Relaxed surfaces of Be11Pd13Al2 (Cmmm)

Miller indices refer to the conventional cell with roughly a = 4.1 Å, b = 52.6 Å, c = 2.8 Å. A slab's termination, or an adsorbate's site, needn't be the most stable one. Unless it was free, the lattice is the bulk crystal's, which may come from another functional.

A (010) slab (2 Al, 11 Be and 13 Pd atoms), relaxed in RPBE:
26
Lattice="2.8711 0 0 0 4.1179 0 0 0 38.938" pbc="T T F"
Al 0 0 7.2
Pd 1.436 2.059 7.538
Be 0 2.059 9.5
Pd 1.436 0 9.579
Be 0 0 11.532
Pd 1.436 2.059 11.524
Pd 1.436 0 13.517
Be 0 2.059 13.501
Be 0 0 15.502
Pd 1.436 2.059 15.497
Pd 1.436 0 17.483
Be 0 2.059 17.483
Be 0 0 19.469
Pd 1.436 2.059 19.469
Pd 1.436 0 21.455
Be 0 2.059 21.455
Be 0 0 23.436
Pd 1.436 2.059 23.441
Pd 1.436 0 25.421
Be 0 2.059 25.437
Be 0 0 27.406
Pd 1.436 2.059 27.414
Pd 1.436 0 29.359
Be 0 2.059 29.438
Pd 1.436 2.059 31.4
Al 0 0 31.738

A (010) slab with C added as an adsorbate (4 Al, 22 Be, 1 C and 26 Pd atoms), relaxed in RPBE with the first 44 atoms held:
53
Lattice="2.8711 4.1179 0 -2.8711 4.1179 0 0 0 38.938" pbc="T T F"
Al 0 0 5.95
Al 0 4.118 5.95
Pd -1.436 2.059 6.288
Pd 1.436 2.059 6.288
Be 0 2.059 8.25
Pd -1.436 4.118 8.329
Pd 1.436 4.118 8.329
Be 0 6.177 8.25
Be 0 0 10.282
Pd -1.436 2.059 10.274
Pd 1.436 2.059 10.274
Be 0 4.118 10.282
Be 0 2.059 12.251
Pd -1.436 4.118 12.267
Pd 1.436 4.118 12.267
Be 0 6.177 12.251
Pd -1.436 2.059 14.247
Pd 1.436 2.059 14.247
Be 0 0 14.252
Be 0 4.118 14.252
Be 0 2.059 16.233
Pd -1.436 4.118 16.233
Pd 1.436 4.118 16.233
Be 0 6.177 16.233
Be 0 0 18.219
Pd -1.436 2.059 18.219
Pd 1.436 2.059 18.219
Be 0 4.118 18.219
Be 0 2.059 20.205
Pd -1.436 4.118 20.205
Pd 1.436 4.118 20.205
Be 0 6.177 20.205
Be 0 0 22.186
Pd -1.436 2.059 22.191
Pd 1.436 2.059 22.191
Be 0 4.118 22.186
Be 0 2.059 24.187
Pd -1.436 4.118 24.171
Pd 1.436 4.118 24.171
Be 0 6.177 24.187
Be 0 0 26.156
Pd -1.436 2.059 26.164
Pd 1.436 2.059 26.164
Be 0 4.118 26.156
Pd -1.436 4.117 28.088
Pd 1.436 4.117 28.147
Be 0 2.058 28.15
Be 0 6.175 28.15
Pd -1.436 2.139 30.083
Pd -1.436 6.094 30.085
Al 0.189 4.116 30.53
Al 2.682 4.116 30.53
C -1.436 4.119 31.457

A (010) slab with CH3 added as an adsorbate (4 Al, 22 Be, 1 C, 3 H and 26 Pd atoms), relaxed in RPBE with the first 44 atoms held:
56
Lattice="2.8711 4.1179 0 -2.8711 4.1179 0 0 0 38.938" pbc="T T F"
Al 0 0 5.95
Al 0 4.118 5.95
Pd -1.436 2.059 6.288
Pd 1.436 2.059 6.288
Be 0 2.059 8.25
Pd -1.436 4.118 8.329
Pd 1.436 4.118 8.329
Be 0 6.177 8.25
Be 0 0 10.282
Pd -1.436 2.059 10.274
Pd 1.436 2.059 10.274
Be 0 4.118 10.282
Be 0 2.059 12.251
Pd -1.436 4.118 12.267
Pd 1.436 4.118 12.267
Be 0 6.177 12.251
Pd -1.436 2.059 14.247
Pd 1.436 2.059 14.247
Be 0 0 14.252
Be 0 4.118 14.252
Be 0 2.059 16.233
Pd -1.436 4.118 16.233
Pd 1.436 4.118 16.233
Be 0 6.177 16.233
Be 0 0 18.219
Pd -1.436 2.059 18.219
Pd 1.436 2.059 18.219
Be 0 4.118 18.219
Be 0 2.059 20.205
Pd -1.436 4.118 20.205
Pd 1.436 4.118 20.205
Be 0 6.177 20.205
Be 0 0 22.186
Pd -1.436 2.059 22.191
Pd 1.436 2.059 22.191
Be 0 4.118 22.186
Be 0 2.059 24.187
Pd -1.436 4.118 24.171
Pd 1.436 4.118 24.171
Be 0 6.177 24.187
Be 0 0 26.156
Pd -1.436 2.059 26.164
Pd 1.436 2.059 26.164
Be 0 4.118 26.156
Pd -1.451 4.117 28.103
Pd 1.454 4.117 28.103
Be 0 2.077 28.163
Be 0 6.155 28.164
Pd 1.433 2.057 30.103
Pd 1.434 6.175 30.103
Al -0.001 4.116 30.371
Al -0.002 8.233 31.114
C -2.87 4.118 33.125
H -1.907 4.492 33.504
H 2.078 4.776 33.508
H -0.16 7.222 33.518

A (010) slab with CH3 added as an adsorbate (4 Al, 22 Be, 1 C, 3 H and 26 Pd atoms), relaxed in RPBE with the first 44 atoms held:
56
Lattice="2.8711 4.1179 0 -2.8711 4.1179 0 0 0 38.938" pbc="T T F"
Al 0 0 5.95
Al 0 4.118 5.95
Pd -1.436 2.059 6.288
Pd 1.436 2.059 6.288
Be 0 2.059 8.25
Pd -1.436 4.118 8.329
Pd 1.436 4.118 8.329
Be 0 6.177 8.25
Be 0 0 10.282
Pd -1.436 2.059 10.274
Pd 1.436 2.059 10.274
Be 0 4.118 10.282
Be 0 2.059 12.251
Pd -1.436 4.118 12.267
Pd 1.436 4.118 12.267
Be 0 6.177 12.251
Pd -1.436 2.059 14.247
Pd 1.436 2.059 14.247
Be 0 0 14.252
Be 0 4.118 14.252
Be 0 2.059 16.233
Pd -1.436 4.118 16.233
Pd 1.436 4.118 16.233
Be 0 6.177 16.233
Be 0 0 18.219
Pd -1.436 2.059 18.219
Pd 1.436 2.059 18.219
Be 0 4.118 18.219
Be 0 2.059 20.205
Pd -1.436 4.118 20.205
Pd 1.436 4.118 20.205
Be 0 6.177 20.205
Be 0 0 22.186
Pd -1.436 2.059 22.191
Pd 1.436 2.059 22.191
Be 0 4.118 22.186
Be 0 2.059 24.187
Pd -1.436 4.118 24.171
Pd 1.436 4.118 24.171
Be 0 6.177 24.187
Be 0 0 26.156
Pd -1.436 2.059 26.164
Pd 1.436 2.059 26.164
Be 0 4.118 26.156
Pd 1.436 4.118 28.049
Be -0.004 2.06 28.136
Be 0.004 6.178 28.136
Pd -1.436 4.115 28.186
Pd 1.436 2.161 30.075
Pd 1.436 6.066 30.083
Al -2.765 4.114 30.662
Al -0.106 4.114 30.662
C -1.436 4.049 32.569
H -1.436 3.049 33.018
H -2.297 4.618 32.963
H -0.574 4.618 32.963

A (010) slab (4 Al, 22 Be and 26 Pd atoms), relaxed in RPBE with the first 44 atoms held:
52
Lattice="2.8711 4.1179 0 -2.8711 4.1179 0 0 0 38.938" pbc="T T F"
Al 0 0 5.95
Al 0 4.118 5.95
Pd -1.436 2.059 6.288
Pd 1.436 2.059 6.288
Be 0 2.059 8.25
Pd -1.436 4.118 8.329
Pd 1.436 4.118 8.329
Be 0 6.177 8.25
Be 0 0 10.282
Pd -1.436 2.059 10.274
Pd 1.436 2.059 10.274
Be 0 4.118 10.282
Be 0 2.059 12.251
Pd -1.436 4.118 12.267
Pd 1.436 4.118 12.267
Be 0 6.177 12.251
Pd -1.436 2.059 14.247
Pd 1.436 2.059 14.247
Be 0 0 14.252
Be 0 4.118 14.252
Be 0 2.059 16.233
Pd -1.436 4.118 16.233
Pd 1.436 4.118 16.233
Be 0 6.177 16.233
Be 0 0 18.219
Pd -1.436 2.059 18.219
Pd 1.436 2.059 18.219
Be 0 4.118 18.219
Be 0 2.059 20.205
Pd -1.436 4.118 20.205
Pd 1.436 4.118 20.205
Be 0 6.177 20.205
Be 0 0 22.186
Pd -1.436 2.059 22.191
Pd 1.436 2.059 22.191
Be 0 4.118 22.186
Be 0 2.059 24.187
Pd -1.436 4.118 24.171
Pd 1.436 4.118 24.171
Be 0 6.177 24.187
Be 0 0 26.156
Pd -1.436 2.059 26.164
Pd 1.436 2.059 26.164
Be 0 4.118 26.156
Pd -1.436 4.118 28.108
Pd 1.436 4.118 28.108
Be 0 2.059 28.176
Be 0 6.177 28.176
Pd -1.436 2.059 30.141
Pd 1.435 2.059 30.141
Al 0 0 30.476
Al 0 4.118 30.472
